Relaxed structures: Pnma LaYO3(001) on Cmcm BaPdS2(110)

2 cells of LaYO3(001) on 3 of BaPdS2(110), with [100] along [1-10]; the film is strained by +4.0% and −0.9% in the plane and −1.2% along its normal. The learned potential PET-MAD placed the film on the substrate, for up to three pairs of terminations. DFT then relaxed up to 6 Å on each side of the interface, with the rest of the substrate held and the rest of the film rigid, and the same atoms of each slab alone.

The interface (24 Ba, 28 La, 84 O, 24 Pd, 48 S and 28 Y atoms), relaxed in r2SCAN+rVV10:
236
Lattice="0 6.3187 0 -16.8144 0 0 0 0 56" pbc="T T F"
S -12.611 4.353 7.14
S -7.006 4.353 7.14
S -1.401 4.353 7.14
Ba -12.608 1.13 7.35
Ba -7.003 1.13 7.35
Ba -1.399 1.13 7.35
S -15.41 6.271 8.171
S -9.805 6.271 8.171
S -4.2 6.271 8.171
Pd -16.803 4.503 9.016
Pd -14.016 4.508 9.02
Pd -11.199 4.503 9.016
Pd -8.411 4.508 9.02
Pd -5.594 4.503 9.016
Pd -2.806 4.508 9.02
S -12.608 2.796 9.888
S -7.004 2.796 9.888
S -1.399 2.796 9.888
S -15.412 4.587 10.968
S -9.807 4.587 10.968
S -4.203 4.587 10.968
Ba -15.41 1.384 11.072
Ba -9.806 1.384 11.072
Ba -4.201 1.384 11.072
Ba -12.611 4.122 12.776
Ba -7.006 4.122 12.776
Ba -1.401 4.122 12.776
S -12.611 0.945 12.866
S -7.006 0.945 12.866
S -1.401 0.945 12.866
S -15.413 2.681 13.969
S -9.808 2.681 13.969
S -4.204 2.681 13.969
Pd -14.012 0.95 14.776
Pd -11.21 0.95 14.776
Pd -8.407 0.95 14.776
Pd -5.605 0.95 14.776
Pd -2.802 0.95 14.776
Pd 0 0.95 14.776
S -12.611 5.538 15.582
S -7.006 5.538 15.582
S -1.401 5.538 15.582
S -15.413 0.955 16.685
S -9.808 0.955 16.685
S -4.204 0.955 16.685
Ba -15.413 4.097 16.775
Ba -9.808 4.097 16.775
Ba -4.204 4.097 16.775
Ba -12.611 0.487 18.496
Ba -7.006 0.487 18.496
Ba -1.401 0.487 18.496
S -12.611 3.629 18.586
S -7.006 3.629 18.586
S -1.401 3.629 18.586
S -15.413 5.365 19.689
S -9.808 5.365 19.689
S -4.204 5.365 19.689
Pd -14.012 3.634 20.496
Pd -11.21 3.634 20.496
Pd -8.407 3.634 20.496
Pd -5.605 3.634 20.496
Pd -2.802 3.634 20.496
Pd 0 3.634 20.496
S -12.611 1.904 21.302
S -7.006 1.904 21.302
S -1.401 1.904 21.302
S -15.413 3.639 22.405
S -9.808 3.639 22.405
S -4.204 3.639 22.405
Ba -15.413 0.463 22.495
Ba -9.808 0.463 22.495
Ba -4.204 0.463 22.495
Ba -1.403 3.163 24.222
Ba -12.619 3.221 24.261
Ba -7.001 3.219 24.262
S -1.405 6.264 24.295
S -12.576 0.042 24.433
S -7.044 0.039 24.433
S -15.482 1.737 25.261
S -4.142 1.737 25.261
S -9.81 1.81 25.366
Pd -2.79 0.021 26.221
Pd -0.018 0.017 26.22
Pd -14.051 0.155 26.288
Pd -5.571 0.155 26.29
Pd -11.228 0.222 26.382
Pd -8.394 0.221 26.383
S -1.405 4.676 27.121
S -12.683 4.886 27.276
S -6.94 4.886 27.28
Ba -15.405 3.356 27.789
Ba -4.215 3.365 27.784
Ba -9.815 3.599 27.945
S -15.514 0.201 28.178
S -4.109 0.208 28.18
S -9.81 0.458 28.286
O -16.46 3.668 30.003
O -3.182 3.669 30.005
O -11.416 3.793 30.019
O -8.222 3.792 30.02
O -13.979 2.37 30.288
O -5.663 2.369 30.302
La -13.815 4.727 30.511
La -5.834 4.722 30.51
La -1.413 4.958 30.541
Y -16.061 1.701 30.906
Y -3.579 1.702 30.91
Y -11.905 1.857 30.871
Y -7.74 1.851 30.869
La -9.823 5.208 31.016
O -1.412 1.098 31.315
O -9.823 1.306 31.54
O -15.364 5.994 31.839
O -12.34 6 31.778
O -7.31 5.994 31.779
O -4.285 5.999 31.843
O -12.318 2.678 32.798
O -7.331 2.669 32.798
O -1.417 4.354 32.832
O -15.802 2.552 32.853
O -3.835 2.555 32.86
O -9.827 4.379 33.125
La -14.022 1.178 33.642
La -5.617 1.179 33.638
Y -16.138 4.696 33.626
Y -3.51 4.702 33.629
Y -11.967 4.715 33.736
Y -7.683 4.708 33.736
La -9.82 1.944 33.846
La -1.409 1.879 33.771
O -14.046 5.098 34.437
O -5.607 5.098 34.436
O -16.7 0.277 34.797
O -11.386 0.332 34.805
O -8.271 0.311 34.817
O -2.943 0.291 34.791
O -16.722 3.489 35.494
O -11.369 3.535 35.527
O -8.315 3.489 35.494
O -2.962 3.535 35.527
O -14.023 1.971 35.833
O -5.616 1.971 35.833
La -9.826 5.073 36.504
La -1.419 5.073 36.504
Y -16.127 1.573 36.597
Y -11.922 1.574 36.6
Y -7.72 1.573 36.597
Y -3.515 1.574 36.6
La -14.022 4.39 36.693
La -5.615 4.39 36.693
O -9.824 1.175 37.364
O -1.417 1.175 37.364
O -12.489 5.935 37.677
O -4.082 5.935 37.677
O -15.545 5.966 37.697
O -7.138 5.966 37.697
O -15.536 2.813 38.392
O -12.48 2.773 38.422
O -7.128 2.813 38.392
O -4.073 2.773 38.422
O -9.825 4.336 38.73
O -1.417 4.336 38.73
La -14.02 1.23 39.401
La -5.613 1.23 39.401
Y -16.128 4.732 39.496
Y -11.925 4.731 39.495
Y -7.721 4.732 39.496
Y -3.517 4.731 39.495
La -9.825 1.914 39.59
La -1.418 1.914 39.59
O -14.025 5.13 40.263
O -5.618 5.13 40.263
O -16.713 0.336 40.595
O -8.305 0.336 40.595
O -11.364 0.374 40.571
O -2.957 0.374 40.571
O -16.722 3.489 41.29
O -11.369 3.535 41.322
O -8.315 3.489 41.29
O -2.962 3.535 41.322
O -14.023 1.971 41.628
O -5.616 1.971 41.628
La -9.826 5.073 42.299
La -1.419 5.073 42.299
Y -16.127 1.573 42.392
Y -11.922 1.574 42.396
Y -7.72 1.573 42.392
Y -3.515 1.574 42.396
La -14.022 4.39 42.489
La -5.615 4.39 42.489
O -9.824 1.175 43.159
O -1.417 1.175 43.159
O -12.489 5.935 43.472
O -4.082 5.935 43.472
O -15.545 5.966 43.493
O -7.138 5.966 43.493
O -15.536 2.813 44.188
O -12.48 2.773 44.217
O -7.128 2.813 44.188
O -4.073 2.773 44.217
O -9.82 4.348 44.541
O -1.413 4.348 44.541
La -14.027 1.176 45.157
La -5.62 1.176 45.157
Y -16.142 4.701 45.317
Y -11.909 4.696 45.319
Y -7.735 4.701 45.317
Y -3.502 4.696 45.319
La -9.836 1.951 45.416
La -1.429 1.951 45.416
O -16.421 0.51 46.129
O -11.639 0.501 46.133
O -8.014 0.51 46.129
O -3.232 0.501 46.133
O -14.024 5.083 46.063
O -5.617 5.083 46.063
O -16.745 3.404 47.112
O -11.302 3.4 47.111
O -8.338 3.404 47.112
O -2.894 3.4 47.111
O -14.027 1.996 47.856
O -5.62 1.996 47.856
Y -16.141 1.287 48.086
Y -11.917 1.282 48.091
Y -7.734 1.287 48.086
Y -3.509 1.282 48.091
La -14.03 4.429 48.253
La -5.622 4.429 48.253
La -9.821 4.856 48.405
La -1.414 4.856 48.405
O -9.824 0.925 48.515
O -1.417 0.925 48.515
O -15.915 5.561 48.909
O -12.139 5.555 48.911
O -7.508 5.561 48.909
O -3.732 5.555 48.911

The strained slab of Pnma LaYO3(001) alone (28 La, 84 O and 28 Y atoms), relaxed in r2SCAN+rVV10:
140
Lattice="0 6.3187 0 -16.8144 0 0 0 0 32" pbc="T T F"
O -16.349 3.883 6.583
O -11.709 3.887 6.591
O -7.942 3.884 6.584
O -3.301 3.888 6.592
O -14.028 2.17 6.946
O -5.621 2.175 6.954
La -14.03 4.563 7.163
La -5.623 4.567 7.16
La -9.824 5.017 7.26
La -1.415 5.017 7.261
Y -16.116 1.835 7.404
Y -11.941 1.838 7.411
Y -7.71 1.836 7.405
Y -3.533 1.839 7.413
O -9.825 1.159 7.689
O -1.417 1.16 7.691
O -15.544 6.064 8.389
O -12.525 6.071 8.395
O -7.138 6.065 8.389
O -4.118 6.073 8.394
O -15.796 2.662 9.333
O -12.26 2.664 9.342
O -7.394 2.659 9.337
O -3.85 2.662 9.346
O -9.829 4.353 9.438
O -1.421 4.353 9.438
La -14.028 1.19 10.081
La -5.621 1.19 10.082
Y -16.127 4.756 10.192
Y -11.934 4.761 10.194
Y -7.721 4.756 10.191
Y -3.527 4.762 10.194
La -9.82 1.948 10.341
La -1.413 1.948 10.341
O -14.033 5.111 10.931
O -5.626 5.111 10.93
O -16.73 0.318 11.315
O -11.328 0.331 11.309
O -8.323 0.317 11.316
O -2.92 0.331 11.31
O -16.725 3.497 11.996
O -11.372 3.542 12.028
O -8.318 3.497 11.996
O -2.965 3.542 12.028
O -14.026 1.978 12.334
O -5.619 1.978 12.334
La -9.829 5.081 13.005
La -1.422 5.081 13.005
Y -16.13 1.58 13.098
Y -11.925 1.581 13.102
Y -7.723 1.58 13.098
Y -3.518 1.581 13.102
La -14.025 4.397 13.195
La -5.618 4.397 13.195
O -9.828 1.183 13.865
O -1.42 1.183 13.865
O -12.492 5.943 14.178
O -4.085 5.943 14.178
O -15.548 5.974 14.199
O -7.141 5.974 14.199
O -15.539 2.82 14.894
O -12.484 2.781 14.924
O -7.132 2.82 14.894
O -4.076 2.781 14.924
O -9.828 4.343 15.231
O -1.421 4.343 15.231
La -14.023 1.237 15.902
La -5.616 1.237 15.902
Y -16.131 4.739 15.998
Y -11.928 4.738 15.997
Y -7.724 4.739 15.998
Y -3.521 4.738 15.997
La -9.829 1.921 16.091
La -1.421 1.921 16.091
O -14.028 5.137 16.764
O -5.621 5.137 16.764
O -16.716 0.343 17.096
O -8.309 0.343 17.096
O -11.368 0.381 17.073
O -2.96 0.381 17.073
O -16.725 3.497 17.791
O -11.372 3.542 17.824
O -8.318 3.497 17.791
O -2.965 3.542 17.824
O -14.026 1.978 18.129
O -5.619 1.978 18.129
La -9.829 5.081 18.801
La -1.422 5.081 18.801
Y -16.13 1.58 18.893
Y -11.925 1.581 18.897
Y -7.723 1.58 18.893
Y -3.518 1.581 18.897
La -14.025 4.397 18.99
La -5.618 4.397 18.99
O -9.828 1.183 19.66
O -1.42 1.183 19.66
O -12.492 5.943 19.974
O -4.085 5.943 19.974
O -15.548 5.974 19.994
O -7.141 5.974 19.994
O -15.539 2.82 20.689
O -12.484 2.781 20.719
O -7.132 2.82 20.689
O -4.076 2.781 20.719
O -9.823 4.356 21.042
O -1.416 4.356 21.042
La -14.031 1.183 21.658
La -5.624 1.183 21.658
Y -16.145 4.708 21.819
Y -11.912 4.703 21.82
Y -7.738 4.708 21.819
Y -3.505 4.703 21.82
La -9.839 1.958 21.917
La -1.432 1.958 21.917
O -16.424 0.517 22.631
O -11.642 0.509 22.635
O -8.017 0.517 22.631
O -3.235 0.509 22.635
O -14.027 5.09 22.565
O -5.62 5.09 22.565
O -16.748 3.412 23.614
O -11.305 3.407 23.612
O -8.341 3.412 23.614
O -2.898 3.407 23.612
O -14.03 2.003 24.357
O -5.623 2.003 24.357
Y -16.145 1.294 24.587
Y -11.92 1.289 24.593
Y -7.737 1.294 24.587
Y -3.513 1.289 24.593
La -14.033 4.436 24.754
La -5.626 4.436 24.754
La -9.824 4.863 24.907
La -1.417 4.863 24.907
O -9.827 0.932 25.016
O -1.42 0.932 25.016
O -15.918 5.568 25.41
O -12.142 5.563 25.413
O -7.511 5.568 25.41
O -3.735 5.563 25.413
